Relaxed structures: amorphous SiO2/HfO2 with an oxide layer of 50% B and 50% Na

Each slab has the added oxide between SiO2 below and HfO2 above. Learned potentials melted, quenched and relaxed it. DFT then relaxed only its middle, for up to 12 steps.

A slab (B4Hf24Na4O104Si24), relaxed in r2SCAN:
160
Lattice="10.5 0 0 0 10.5 0 0 0 29" pbc="T T F"
O 4.485 0.013 5.08
O 4.401 7.62 5.143
O 4.502 2.638 5.627
O 2.312 8.982 5.72
Si 3.951 9.093 5.679
O 3.802 5.15 5.822
Si 5.057 1.201 6.077
O 6.688 1.162 6.242
Si 4.222 6.594 6.424
O 2.048 3.235 6.455
Si 3.596 3.694 6.471
O 0.42 6.954 6.857
Si 1.615 8.083 6.93
O 8.996 0.065 7.129
O 10.227 4.294 7.08
O 4.698 9.013 7.143
O 5.656 6.439 7.166
O 2.917 7.122 7.338
O 8.428 6.353 7.356
Si 7.608 0.792 7.558
O 4.47 0.941 7.595
Si 0.862 3.185 7.555
Si 9.959 5.845 7.596
O 0.477 1.61 7.738
O 0.916 9.347 7.731
Si 10.395 0.1 7.991
O 4.059 3.789 8.018
Si 6.963 6.134 8.058
O 6.933 4.547 8.349
Si 5.059 10.08 8.291
O 8.03 2.126 8.43
O 6.671 10.283 8.457
O 1.39 3.783 8.982
Si 7.189 3.243 9.238
O 10.236 5.835 9.173
O 6.825 7.098 9.387
Si 4.183 2.998 9.48
O 10.175 0.018 9.593
O 5.766 2.583 9.642
O 4.446 9.524 9.626
O 3.262 1.684 9.848
Si 0.891 5.009 9.968
O 2.036 6.02 10.425
O 8.477 8.899 10.446
O 8.112 3.68 10.479
O 3.918 4.025 10.706
Si 7.261 7.914 10.723
Si 9.965 9.417 10.768
O 2.134 9.73 10.819
O 0.243 8.055 10.986
Si 2.778 0.688 11.066
Si 4.697 9.349 11.221
O 0.108 4.412 11.267
O 6.282 9.078 11.373
Hf 2.104 7.685 11.489
Si 9.187 3.772 11.663
O 4.03 8.031 11.789
O 4.187 0.263 11.884
O 1.628 1.52 11.894
O 7.529 6.856 11.902
O 9.499 2.283 12.189
Si 4.361 4.304 12.23
O 5.902 4.806 12.21
O 9.985 10.305 12.173
Si 0.178 1.238 12.551
Si 7.137 5.612 12.849
O 8.468 4.62 12.853
O 3.404 5.368 12.944
Na 7.527 10.283 12.866
O 4.312 2.922 13.131
O 1.792 7.508 13.512
O 0.331 1.341 14.148
B 0.628 6.984 14.078
O 9.96 7.663 14.068
O 6.941 6.007 14.386
Si 3.943 2.719 14.69
O 0.817 5.803 14.735
Hf 2.92 5.937 14.796
O 7.416 8.923 14.756
O 2.89 1.474 14.903
Na 9.127 5.289 14.942
O 4.398 7.175 15.174
O 6.384 0.559 15.262
Si 1.313 1.45 15.438
O 3.335 4.045 15.36
Na 3.928 9.622 15.524
O 5.311 2.573 15.595
Hf 9.37 8.714 15.637
B 6.98 9.838 15.771
B 6.395 1.781 15.87
Hf 6.206 7.032 15.996
O 0.962 0.071 16.219
O 0.966 2.761 16.298
O 8.301 10.252 16.465
O 8.29 7.321 16.606
O 7.38 2.273 16.724
O 6.056 9.103 16.654
O 2.386 5.848 16.948
O 9.636 4.896 17.136
O 6.471 5.243 17.122
O 0.155 8.224 17.079
Hf 1.072 4.405 17.426
Na 4.536 3.618 17.516
O 3.171 0.989 17.736
O 3.171 8.822 17.673
O 5.024 7.197 17.9
Hf 7.907 3.953 17.984
Hf 1.535 9.974 18.104
Hf 8.289 0.739 18.191
Hf 9.524 6.878 18.166
O 6.448 0.353 18.553
Hf 2.786 7.072 18.649
Hf 5.321 9.143 18.669
B 3.722 1.132 18.932
O 9.175 2.494 18.925
O 0.689 5.97 18.924
O 9.723 10.127 18.964
O 8.118 5.64 19.082
O 1.522 3.524 19.172
O 3.962 5.207 19.176
Hf 5.947 5.909 19.177
O 6.408 3.621 19.294
O 1.369 8.434 19.44
O 4.073 2.306 19.6
O 1.448 0.742 19.743
O 6.646 8.086 19.711
O 3.997 10.476 19.739
O 9.367 7.606 20.082
O 3.81 7.667 20.334
Hf 0.299 2.356 20.422
Hf 3.082 4.084 20.654
Hf 10.41 9.369 20.843
Hf 5.823 2.256 20.893
Hf 0.015 5.969 20.986
O 6.558 0.308 21.066
O 6.466 6.006 21.094
O 2.014 5.678 21.211
Hf 2.917 0.587 21.446
O 10.107 4.012 21.492
Hf 7.779 7.63 21.527
O 10.066 0.844 21.588
O 2.165 2.515 21.618
O 4.799 4.139 21.72
O 1.632 9.642 21.749
O 7.587 2.719 21.784
O 0.545 7.553 21.997
Hf 2.636 7.711 22.001
O 8.721 9.31 22.145
O 8.843 6.052 22.233
O 4.633 1.33 22.27
Hf 8.355 0.968 22.704
Hf 5.441 5.852 22.743
O 3.753 9.444 22.701
Hf 5.673 9.895 22.683
Hf 8.479 4.095 22.918
O 6.238 7.923 22.853
O 3.686 6.584 23.245
O 6.825 4.854 23.717
O 9.078 2.439 23.823
O 6.913 0.276 23.874

A slab (B4Hf24Na4O104Si24), relaxed in r2SCAN:
160
Lattice="10.5 0 0 0 10.5 0 0 0 28" pbc="T T F"
O 0.985 2.749 5.035
O 1.237 5.369 5.162
O 4.037 5.784 5.233
O 2.121 0.061 5.409
O 10.129 0.573 5.41
O 2.299 7.861 5.387
O 9.185 4.072 5.618
Si 1.067 1.28 5.744
Si 0.334 4.105 5.732
O 6.572 4.59 5.721
Si 2.515 6.272 5.71
O 8.583 8.67 5.714
O 7.373 2.01 5.797
O 6.233 7.219 5.781
Si 5.492 5.781 6.047
Si 7.741 3.559 6.249
Si 1.964 9.177 6.284
Si 9.562 9.841 6.323
O 6.373 9.893 6.254
Si 7.108 8.425 6.413
Si 7.122 0.737 6.812
O 0.416 9.106 6.834
O 8.574 0.166 7.339
O 1.441 1.63 7.313
O 0.587 4.054 7.333
O 2.531 6.176 7.328
O 5.068 5.57 7.607
O 2.905 9.26 7.61
O 7.752 3.458 7.904
O 3.155 3.699 7.878
Si 1.657 3.068 8.05
O 7.347 8.009 7.973
O 6.284 1.317 8.069
Si 3.575 5.255 8.162
Si 2.861 8.691 9.126
O 1.517 7.778 9.214
Si 7.408 4.286 9.291
O 7.223 5.868 9.284
O 9.39 7.428 9.294
Si 7.774 7.397 9.374
Si 6.609 1.755 9.566
O 1.37 2.838 9.621
O 4.114 7.792 9.686
O 8.242 1.635 9.836
O 6.169 3.341 9.787
O 3.438 5.367 9.754
Si 0.167 7.996 10.066
O 2.729 9.904 10.178
O 8.547 4.105 10.459
O 0.15 9.582 10.492
O 7.309 8.1 10.746
O 5.897 0.946 10.759
Si 3.875 6.553 10.762
Si 8.767 2.583 11.057
Si 1.321 2.661 11.254
Si 1.528 10.094 11.258
O 0.303 7.08 11.394
O 10.226 2.656 11.65
O 5.113 5.953 11.621
O 1.658 1.114 11.7
O 2.801 6.927 11.881
O 2.076 3.699 12.142
Na 8.916 5.808 12.057
Si 6.6 1.042 12.248
O 7.794 2.171 12.269
Na 4.256 3.6 12.43
Si 7.384 8.5 12.372
Si 1.427 7.463 12.543
O 1.633 9.105 12.554
O 7.221 10.097 12.555
O 8.748 7.926 12.965
O 6.087 7.827 13.085
Si 5.522 6.313 13.197
O 5.556 1.675 13.262
O 6.707 5.22 13.473
Na 0.583 4.403 13.833
O 0.898 6.793 13.88
O 4.297 6.14 14.192
B 7.638 4.745 14.43
O 8.869 5.326 14.439
Hf 9.536 7.446 14.87
O 4.13 3.556 15.038
Na 1.944 0.514 15.195
Hf 5.437 2.204 15.193
O 7.245 3.662 15.214
O 4.277 0.555 15.353
O 0.075 9.082 15.431
O 7.808 8.038 15.505
O 4.023 8.683 15.511
B 4.812 9.834 15.553
Hf 3.275 5.214 15.709
O 6.148 9.669 15.747
O 1.5 4.425 15.87
B 6.676 8.416 16.104
B 3.085 8.543 16.455
O 2.463 7.316 16.747
O 9.969 7.021 16.895
O 6.286 1.892 16.973
O 6.04 7.611 16.98
O 2.466 9.612 17.043
O 2.192 1.935 17.059
O 9.57 2.057 17.062
Hf 7.778 3.337 17.319
Hf 0.658 8.671 17.267
Hf 0.738 3.303 17.47
O 9.383 4.493 17.644
O 3.873 5.232 17.56
O 6.633 4.762 17.95
O 4.454 10.216 18.449
O 0.413 10.158 18.483
O 7.759 10.294 18.543
Hf 2.789 0.88 18.616
Hf 6.099 6.502 18.584
Hf 6.018 0.806 18.711
Hf 9.386 0.88 18.725
O 1.11 4.938 18.693
Hf 9.739 6.12 18.673
Hf 2.625 6.279 18.72
O 7.815 2.359 19.149
O 7.949 7.109 19.126
O 0.874 7.48 19.085
O 4.29 2.128 19.189
O 0.783 2.2 19.208
O 4.299 7.303 19.232
O 2.582 0.994 20.812
O 6.09 0.997 20.81
O 9.592 0.997 20.805
O 2.579 6.246 20.814
O 9.586 6.25 20.816
O 6.089 6.25 20.81
O 2.584 3.518 21.012
O 6.087 3.522 21.002
O 9.585 3.524 21.003
O 2.594 8.771 21.009
O 6.094 8.774 21
O 9.597 8.772 21.008
Hf 0.833 2.404 21.295
Hf 4.337 2.406 21.297
Hf 7.838 2.406 21.291
Hf 0.843 7.654 21.302
Hf 4.343 7.657 21.295
Hf 7.843 7.657 21.296
Hf 2.585 4.989 22.397
Hf 6.088 4.991 22.391
Hf 9.585 4.99 22.397
Hf 2.595 10.239 22.397
Hf 6.096 10.239 22.392
Hf 9.596 10.242 22.393
O 0.838 1.028 22.767
O 4.34 1.03 22.765
O 7.847 1.03 22.761
O 0.831 3.837 22.824
O 4.339 3.841 22.822
O 7.835 3.84 22.82
O 0.837 6.279 22.774
O 4.336 6.281 22.763
O 7.834 6.282 22.769
O 0.848 9.087 22.829
O 4.349 9.089 22.824
O 7.843 9.09 22.822

A slab (B4Hf24Na4O104Si24), relaxed in r2SCAN:
160
Lattice="10.5 0 0 0 10.5 0 0 0 28" pbc="T T F"
O 5.09 1.649 5.092
O 2.459 2.173 5.107
O 3.092 10.142 5.074
O 7.808 2.2 5.357
O 2.63 7.328 5.381
Si 3.602 1.123 5.577
O 6.095 4.151 5.618
O 10.441 2.784 5.672
O 9.418 0.23 5.835
Si 6.279 2.517 5.809
O 2.141 4.635 5.765
O 0.182 6.115 5.827
Si 3.26 8.761 5.925
Si 1.507 3.139 6.004
Si 9.194 1.832 6.133
O 4.846 8.746 6.148
Si 1.749 6.162 6.157
O 8.343 5.433 6.264
O 9.32 8.074 6.391
Si 6.777 5.261 6.609
O 6.265 6.781 6.564
O 7.219 9.412 6.687
Si 9.443 6.507 6.763
Si 8.832 9.543 6.788
Si 6.088 8.315 7.054
O 3.617 1.126 7.208
O 6.202 2.205 7.407
O 2.619 8.9 7.402
O 1.699 2.822 7.599
O 8.988 1.961 7.758
O 1.749 6.509 7.765
O 6.53 4.688 8.108
Si 3.077 2.262 8.235
O 4.138 3.494 8.335
O 9.324 9.931 8.286
O 9.465 6.393 8.395
Si 5.746 3.326 8.486
Si 2.61 7.685 8.477
O 5.972 8.357 8.687
O 3.969 6.852 8.79
Si 9.468 0.916 8.924
O 0.443 1.282 9.415
O 2.898 1.617 9.713
Si 5.261 7.184 9.66
Na 9.096 3.91 9.793
O 6.351 2.824 9.866
Si 9.489 6.845 10.037
O 2.198 8.121 9.952
O 8.618 1.308 10.252
O 5.468 5.658 10.273
O 10.218 8.29 10.404
O 7.922 7.174 10.503
Si 1.579 1.212 10.58
O 7.298 9.674 10.58
O 10.149 5.617 10.748
O 5.424 7.952 11.083
Si 1.154 8.656 11.069
O 1.482 10.233 11.194
Si 7.011 8.258 11.319
Si 7.816 0.442 11.369
Si 6.509 2.887 11.468
O 1.339 2.232 11.799
O 7.864 3.711 11.874
Si 5.336 5.36 11.871
O 6.638 1.372 11.974
O 5.234 3.688 12.002
Na 1.273 5.563 12.314
O 1.386 8.005 12.531
O 8.789 0.071 12.611
O 6.749 5.712 12.598
B 7.874 4.902 12.724
O 4.07 5.674 12.782
O 7.143 8.55 12.887
B 1.783 2.819 13.033
Na 9.541 2.248 13.093
O 3.041 2.664 13.493
O 8.868 5.129 13.527
O 9.551 8.242 13.538
O 0.853 3.584 13.628
Si 8.377 9.302 13.633
Si 0.561 7.884 13.997
Hf 4.221 4.143 14.218
O 0.678 6.364 14.453
O 5.961 3.437 14.83
O 7.968 9.873 15.041
O 9.03 2.836 15.114
Hf 10.182 4.586 15.063
O 0.953 9.006 15.108
O 3.316 5.173 15.496
Na 3.165 10.387 16.13
Hf 7.415 3.209 16.195
O 8.752 4.922 16.432
O 0.817 4.614 16.776
O 9.447 7.574 16.826
Hf 7.256 9.95 16.901
Hf 0.196 8.932 17.008
O 6.803 1.449 17.056
O 6.758 8.002 17.136
O 5.207 9.979 17.06
O 1.18 1.143 17.211
O 6.459 4.761 17.171
Hf 2.538 5.722 17.325
Hf 7.856 6.342 17.548
O 2.048 8.121 17.474
O 9.223 10.27 17.656
O 3.403 1.53 17.994
B 2.085 1.796 18.044
O 4.224 6.598 18.025
O 3.45 4.168 18.053
O 9.223 2.826 18.394
B 2.331 9.003 18.527
Hf 5.245 1.018 18.584
Hf 10.348 4.601 18.624
Hf 5.264 8.179 18.593
Hf 10.196 1.215 18.678
Hf 5.19 4.695 18.696
O 3.57 9.319 18.935
O 1.386 2.549 19.034
O 1.382 5.887 19.037
O 9.032 5.925 19
O 1.18 9.67 18.973
O 6.002 2.803 19.112
O 6.534 9.887 19.128
O 6.434 6.393 19.172
O 0.006 0.995 20.759
O 5.255 0.99 20.77
O 0.001 4.49 20.759
O 5.251 4.484 20.772
O 0.003 7.992 20.76
O 5.252 7.98 20.772
O 2.535 0.989 20.954
O 7.783 0.987 20.964
O 2.531 4.494 20.956
O 7.778 4.485 20.972
O 2.533 7.992 20.956
O 7.781 7.987 20.967
Hf 1.417 2.741 21.238
Hf 1.416 6.242 21.24
Hf 1.418 9.742 21.24
Hf 6.667 2.735 21.259
Hf 6.666 6.236 21.258
Hf 6.67 9.737 21.254
Hf 9.259 0.988 22.349
Hf 4.001 0.988 22.351
Hf 4 4.489 22.353
Hf 9.258 4.486 22.351
Hf 4 7.988 22.353
Hf 9.257 7.988 22.35
O 0.054 2.741 22.716
O 5.296 2.735 22.731
O 0.053 6.239 22.717
O 5.297 6.233 22.731
O 0.052 9.743 22.715
O 5.296 9.737 22.721
O 2.854 2.74 22.767
O 8.111 2.735 22.784
O 2.854 6.242 22.772
O 8.112 6.239 22.78
O 2.853 9.74 22.775
O 8.11 9.739 22.78

A slab (B4Hf24Na4O104Si24), relaxed in r2SCAN:
160
Lattice="10.5 0 0 0 10.5 0 0 0 28" pbc="T T F"
O 4.387 8.602 5.05
O 2.157 7.042 5.19
O 7.006 9.18 5.215
O 1.742 9.541 5.268
O 4.971 0.527 5.46
O 9.665 8.575 5.478
Si 2.89 8.423 5.625
Si 5.517 9.542 5.767
O 5.868 2.868 5.905
O 2.182 4.626 5.93
O 10.315 5.756 5.87
O 10.125 0.453 5.998
O 7.888 6.806 5.974
Si 8.16 8.385 6.049
O 8.047 4.34 6.074
Si 0.329 9.527 6.088
O 3.144 2.26 6.213
Si 1.388 6 6.167
Si 4.702 1.822 6.371
O 0.4 2.81 6.388
Si 8.85 5.644 6.538
Si 1.938 3.24 6.692
Si 7.188 3.207 6.796
Si 9.874 1.693 6.969
O 8.286 2.009 6.952
O 3.113 8.473 7.242
O 5.635 9.435 7.38
O 8.072 8.752 7.643
O 0.643 9.047 7.625
O 1.496 6.551 7.699
O 4.987 1.571 7.964
O 8.966 5.626 8.162
Si 1.843 8.073 8.167
O 1.97 3.516 8.277
O 6.578 3.609 8.266
O 10.328 1.296 8.454
Si 6.776 9.222 8.507
Na 3.824 10.244 9.021
Si 5.463 2.719 9.096
O 7.737 10.495 9.214
O 4.187 3.597 9.508
Si 9.245 0.658 9.593
Si 2.675 2.909 9.638
Si 9.388 6.178 9.6
O 2.458 8.261 9.613
O 5.927 8.525 9.692
O 2.695 1.358 9.846
O 10.296 7.544 9.764
O 10.295 5.026 10.245
O 6.005 1.952 10.398
O 8.01 6.543 10.364
O 10.176 10.072 10.356
O 9.111 1.849 10.685
O 1.894 3.577 10.916
Si 10.311 8.627 11.011
Si 2.453 7.683 11.147
Si 1.028 4.863 11.279
O 2.04 6.141 11.265
Si 5.438 8.602 11.286
O 5.276 10.175 11.539
O 3.984 7.935 11.574
Si 5.888 1.162 11.828
O 1.245 8.563 11.797
Si 7.963 7.131 11.894
Na 1.627 1.031 11.985
O 9.089 8.298 11.995
O 6.511 7.783 12.156
Si 8.714 1.854 12.272
O 7.398 0.934 12.371
O 8.413 3.391 12.692
O 0.304 4.674 12.715
O 8.344 5.903 12.81
O 5.078 1.955 12.938
O 9.92 1.322 13.223
Si 9.251 4.657 13.285
O 2.955 1.062 13.65
B 4.116 1.499 13.971
O 4.171 4.797 13.981
Na 6.102 3.443 14.453
B 4.365 5.912 14.511
B 9.8 1.467 14.648
Na 1.912 4.428 14.799
O 9.373 4.646 14.86
O 4.546 7.008 15.116
O 8.548 1.66 15.168
O 4.669 1.672 15.251
O 0.535 6.364 15.284
O 0.428 1.452 15.388
O 8.553 6.857 15.355
B 9.652 5.946 15.519
O 6.333 3.216 16.932
O 2.862 5.569 16.884
O 9.66 5.74 17.044
O 6.289 5.834 17.021
Hf 8.093 2.053 17.103
O 2.746 2.72 17.139
O 9.835 3.197 17.135
Hf 1.092 6.868 17.123
O 2.767 8.147 17.07
O 6.206 8.338 17.053
O 9.94 8.259 17.145
Hf 4.75 1.864 17.204
Hf 4.534 6.896 17.249
Hf 7.967 7.092 17.203
Hf 0.852 1.846 17.307
O 6.612 0.746 17.613
O 9.428 0.75 17.85
O 1.31 0.126 18.22
O 4.273 0.153 18.185
Hf 2.798 4.308 18.538
Hf 6.323 4.503 18.593
Hf 2.791 9.368 18.628
Hf 9.966 9.508 18.606
Hf 6.144 9.566 18.559
Hf 9.751 4.493 18.659
O 1.076 5.513 18.692
O 4.502 5.528 18.801
O 8.017 5.703 18.871
O 4.609 3.005 19.001
O 8.016 3.092 19.025
O 8.029 8.64 18.959
O 1.018 3.003 19.093
O 1.081 8.224 19.132
O 4.557 8.217 19.061
O 2.797 4.201 20.734
O 6.299 4.198 20.733
O 9.796 4.201 20.732
O 2.804 9.447 20.729
O 6.298 9.45 20.731
O 9.805 9.452 20.728
O 2.8 1.673 20.92
O 6.295 1.672 20.924
O 9.797 1.675 20.926
O 2.798 6.922 20.93
O 6.302 6.92 20.921
O 9.794 6.924 20.927
Hf 1.048 2.79 21.212
Hf 4.547 2.792 21.214
Hf 8.046 2.79 21.215
Hf 1.047 8.038 21.212
Hf 4.551 8.038 21.213
Hf 8.047 8.04 21.212
Hf 2.8 0.202 22.311
Hf 6.297 0.205 22.315
Hf 9.799 0.203 22.313
Hf 2.795 5.452 22.319
Hf 6.298 5.454 22.316
Hf 9.793 5.453 22.318
O 1.052 1.348 22.736
O 4.545 1.353 22.742
O 8.046 1.353 22.742
O 1.045 4.157 22.688
O 4.545 4.16 22.689
O 8.045 4.16 22.688
O 1.041 6.599 22.742
O 4.55 6.601 22.74
O 8.044 6.605 22.747
O 1.052 9.407 22.683
O 4.551 9.41 22.686
O 8.052 9.413 22.68

A slab (B4Hf24Na4O104Si24), relaxed in r2SCAN:
160
Lattice="10.5 0 0 0 10.5 0 0 0 28" pbc="T T F"
O 2.104 0.169 5.232
O 1.002 2.716 5.169
O 2.278 7.878 5.191
O 9.487 4.816 5.287
O 1.642 5.239 5.298
O 3.65 2.209 5.435
O 10.461 9.365 5.494
Si 0.465 4.179 5.712
Si 2.14 1.703 5.784
Si 1.547 9.244 5.773
O 7.857 9.764 5.84
O 6.905 5.936 5.935
O 4.192 6.049 5.877
Si 2.596 6.413 5.896
O 9.032 7.354 5.877
O 5.622 3.816 6.034
Si 8.516 5.862 6.148
O 6.033 1.217 6.206
Si 9.152 8.893 6.306
Si 4.952 2.414 6.382
Si 5.515 5.344 6.549
Si 6.982 0.121 6.909
O 0.287 3.91 7.302
O 2.01 1.713 7.42
O 1.738 9.137 7.377
O 2.138 6.531 7.451
O 8.753 5.523 7.712
O 6.092 9.52 7.738
O 8.085 0.843 7.892
O 4.447 2.524 7.933
O 9.304 9.105 7.941
O 5.449 5.414 8.185
O 3.814 0.083 8.3
Si 2.284 7.912 8.274
Si 9.769 4.477 8.402
Si 3.244 1.565 8.462
O 3.886 8.082 8.522
O 6.723 3.17 8.646
Si 4.805 9.402 8.709
Si 7.877 2.079 8.968
O 9.173 2.992 8.984
Si 6.131 4.487 9.367
Si 9.164 8.82 9.502
O 10.487 5.126 9.621
O 1.66 8.042 9.777
O 2.829 2.173 9.877
O 7.722 9.339 9.884
Na 1.826 4.213 10.04
O 9.167 7.313 10.047
O 7.336 5.266 10.114
O 5.292 9.823 10.214
O 10.261 9.723 10.282
O 7.289 1.34 10.364
O 5.075 4.027 10.547
O 2.267 0.028 10.663
Si 1.244 9.295 10.736
Si 6.779 10.321 10.66
Si 8.256 6.315 10.926
Si 2.792 1.441 11.416
B 4.815 3.322 11.688
O 7.121 7.27 11.658
O 4.384 1.996 11.76
O 1.73 2.635 11.965
O 9.113 5.554 12.069
O 1.168 8.947 12.343
O 6.853 9.934 12.257
Si 6.619 8.346 12.725
O 4.959 3.917 12.934
O 2.768 0.589 12.975
O 5.017 8.209 13.01
O 0.648 4.749 13.065
B 9.946 5.443 13.136
Si 1.474 3.4 13.357
Na 5.859 1.081 13.542
Si 1.838 9.865 13.49
B 4.28 3.469 14.066
O 2.903 3.614 14.121
O 7.436 8.119 14.093
O 9.576 5.991 14.333
O 0.572 2.526 14.412
O 2.793 8.919 14.403
O 0.685 0.069 14.476
Si 4.376 8.494 14.483
B 0.191 1.295 14.944
O 5.12 9.861 15.044
O 4.931 2.794 15.067
Na 3.295 1.114 15.18
Hf 8.148 6.852 15.383
O 4.649 7.22 15.429
O 9.85 1.404 16.006
O 7.114 5.521 16.556
O 9.404 7.753 16.588
Na 0.283 9.738 16.648
O 1.786 1.653 16.737
O 6.891 1.249 16.843
O 9.563 4.736 16.839
O 1.589 7.854 16.842
O 6.913 8.199 16.836
O 1.612 4.707 16.905
Hf 5.766 9.973 16.963
Hf 0.293 3.039 17.069
O 4.603 4.7 17.058
Hf 5.353 2.797 17.18
Hf 5.362 6.628 17.229
O 4.361 0.937 17.304
Hf 0.341 6.35 17.264
O 4.431 8.696 17.689
Hf 8.117 4.808 18.324
O 9.246 9.974 18.32
Hf 8.171 1.125 18.416
Hf 2.69 1.317 18.424
O 9.269 2.81 18.402
Hf 2.974 4.698 18.42
Hf 2.685 8.147 18.433
Hf 8.234 8.224 18.428
O 3.978 2.935 18.68
O 6.727 3.167 18.694
O 3.926 6.469 18.657
O 9.319 6.472 18.732
O 1.829 9.992 18.843
O 1.419 2.988 18.884
O 1.463 6.395 18.948
O 6.739 6.485 18.885
O 6.738 9.978 18.868
O 2.653 1.236 20.541
O 7.9 1.232 20.529
O 2.656 4.734 20.547
O 7.903 4.739 20.531
O 2.653 8.229 20.541
O 7.901 8.231 20.535
O 0.128 1.235 20.73
O 5.373 1.225 20.729
O 0.129 4.731 20.735
O 5.378 4.728 20.738
O 0.128 8.233 20.729
O 5.376 8.225 20.735
Hf 1.246 2.983 21.029
Hf 6.489 2.977 21.013
Hf 1.247 6.482 21.026
Hf 6.495 6.478 21.023
Hf 1.244 9.982 21.02
Hf 6.49 9.977 21.018
Hf 3.909 1.224 22.126
Hf 9.156 1.232 22.114
Hf 3.912 4.725 22.131
Hf 9.156 4.731 22.118
Hf 3.909 8.224 22.126
Hf 9.159 8.232 22.117
O 2.617 2.977 22.504
O 5.06 2.971 22.548
O 7.864 2.984 22.48
O 2.617 6.484 22.503
O 7.866 6.483 22.497
O 10.306 6.484 22.544
O 2.617 9.981 22.492
O 7.865 9.988 22.487
O 10.306 9.982 22.543
O 10.304 2.981 22.55
O 5.06 6.474 22.553
O 5.06 9.974 22.551

A slab (B4Hf24Na4O104Si24), relaxed in r2SCAN:
160
Lattice="10.5 0 0 0 10.5 0 0 0 28" pbc="T T F"
O 3.56 4.599 5.001
O 1.228 3.155 5.204
O 5.62 2.829 5.328
O 6.222 5.467 5.256
O 1.014 5.761 5.354
O 0.452 0.403 5.599
Si 5.069 4.354 5.648
O 6.392 0.08 5.712
Si 2.032 4.522 5.653
O 8.871 6.285 5.669
O 6.923 8.059 5.777
O 0.21 8.219 5.859
Si 7.275 6.494 6.011
Si 0.953 1.858 6.165
Si 10.4 6.647 6.156
Si 6.131 1.59 6.28
Si 10.399 9.663 6.532
Si 7.186 9.444 6.591
O 8.786 9.761 6.702
O 2.431 1.623 6.775
O 7.603 1.926 6.839
O 10.278 2.245 7.219
O 4.848 4.446 7.255
O 2.263 4.556 7.265
O 5.017 1.381 7.433
O 8.531 4.134 7.595
O 7.056 6.276 7.602
Si 8.781 2.547 7.727
O 0.083 6.417 7.766
Si 3.51 1.493 7.967
O 0.661 9.747 7.977
O 6.623 9.384 8.127
Si 3.548 4.322 8.224
Si 7.683 5.137 8.533
O 3.064 0.186 8.776
O 3.448 2.837 8.871
Si 10.373 5.487 9.134
O 0.227 3.915 9.196
O 8.799 2.279 9.306
Si 1.475 10.478 9.251
O 3.669 5.427 9.368
O 6.575 4.465 9.482
O 8.813 5.763 9.515
O 0.827 1.412 9.636
Si 6.569 9.406 9.717
O 7.119 0.375 10.118
Si 10.227 2.5 10.21
O 5.05 9.088 10.232
O 7.418 8.128 10.325
O 0.619 6.029 10.552
O 1.524 9.617 10.666
Si 3.794 5.365 10.969
Si 6.569 4.334 11.098
Si 7.749 1.34 11.297
O 9.37 1.462 11.4
O 3.832 6.909 11.405
O 7.115 2.87 11.467
O 5.008 4.454 11.538
O 0.136 3.498 11.561
O 2.569 4.51 11.566
Si 4.533 8.359 11.584
Si 0.991 4.863 11.668
O 7.223 5.712 11.719
Si 7.272 7.335 11.751
Na 0.044 7.909 11.953
Si 2.132 10.141 12.165
O 2.227 1.178 12.358
O 5.907 8.017 12.43
O 3.537 9.316 12.377
O 7.173 0.496 12.573
O 8.382 7.913 12.745
Na 3.618 2.736 12.99
O 0.878 5.502 13.165
Na 0.249 2.002 13.254
O 1.125 9.459 13.304
Hf 7.627 9.551 13.777
O 9.46 9.949 14.004
B 0.284 10.076 14.236
O 6.759 3.315 14.527
O 1.726 3.415 14.598
Si 1.41 5.06 14.669
B 6.922 2.122 14.769
O 6.484 8.6 15.117
O 0.626 0.446 15.245
O 7.105 0.89 15.158
O 2.785 5.753 15.184
O 3.214 1.859 15.668
B 2.087 2.58 15.669
O 0.201 5.363 15.659
B 5.59 8.754 16.077
Na 7.053 5.962 16.63
O 5.303 9.97 16.694
O 1.273 2.572 16.816
O 5.066 7.654 16.757
Hf 3.447 6.271 17.032
O 8.81 9.983 16.963
O 8.839 2.043 17.109
O 1.765 7.62 17.123
Hf 0.004 0.675 17.208
O 5.53 2 17.233
O 8.981 7.173 17.176
Hf 7.219 0.754 17.34
O 1.956 0.015 17.432
Hf 3.782 0.846 17.38
O 4.733 4.867 17.521
Hf 0.204 6.234 17.459
O 2.097 5.126 17.939
O 7.25 4.418 18.291
Hf 5.533 3.458 18.588
O 10.294 4.554 18.569
Hf 8.779 8.556 18.575
Hf 8.775 3.279 18.694
Hf 1.591 3.384 18.668
Hf 5.366 8.534 18.74
Hf 1.88 8.875 18.694
O 0.018 9.78 18.742
O 6.997 9.802 18.709
O 3.469 2.326 18.879
O 3.809 9.893 18.896
O 3.637 7.287 19.046
O 0.096 1.994 19.094
O 7.154 1.956 19.154
O 0.134 7.346 19.204
O 7.011 7.338 19.152
O 1.823 3.209 20.777
O 5.325 3.213 20.774
O 8.817 3.216 20.778
O 1.839 8.459 20.77
O 5.332 8.462 20.77
O 8.825 8.463 20.776
O 1.828 0.683 20.966
O 5.332 0.687 20.965
O 8.83 0.686 20.968
O 1.831 5.931 20.969
O 5.331 5.934 20.972
O 8.831 5.937 20.98
Hf 0.079 1.799 21.259
Hf 3.579 1.801 21.254
Hf 7.079 1.805 21.257
Hf 0.083 7.047 21.259
Hf 3.583 7.05 21.256
Hf 7.08 7.053 21.262
Hf 1.829 4.463 22.362
Hf 5.328 4.463 22.362
Hf 8.827 4.464 22.366
Hf 1.833 9.712 22.355
Hf 5.332 9.715 22.354
Hf 8.83 9.716 22.36
O 0.073 3.167 22.732
O 3.578 3.17 22.729
O 7.072 3.171 22.735
O 0.088 8.418 22.726
O 3.587 8.42 22.727
O 7.077 8.422 22.734
O 0.081 0.359 22.785
O 3.58 0.363 22.779
O 7.082 0.365 22.782
O 0.083 5.609 22.792
O 3.577 5.613 22.787
O 7.078 5.614 22.791
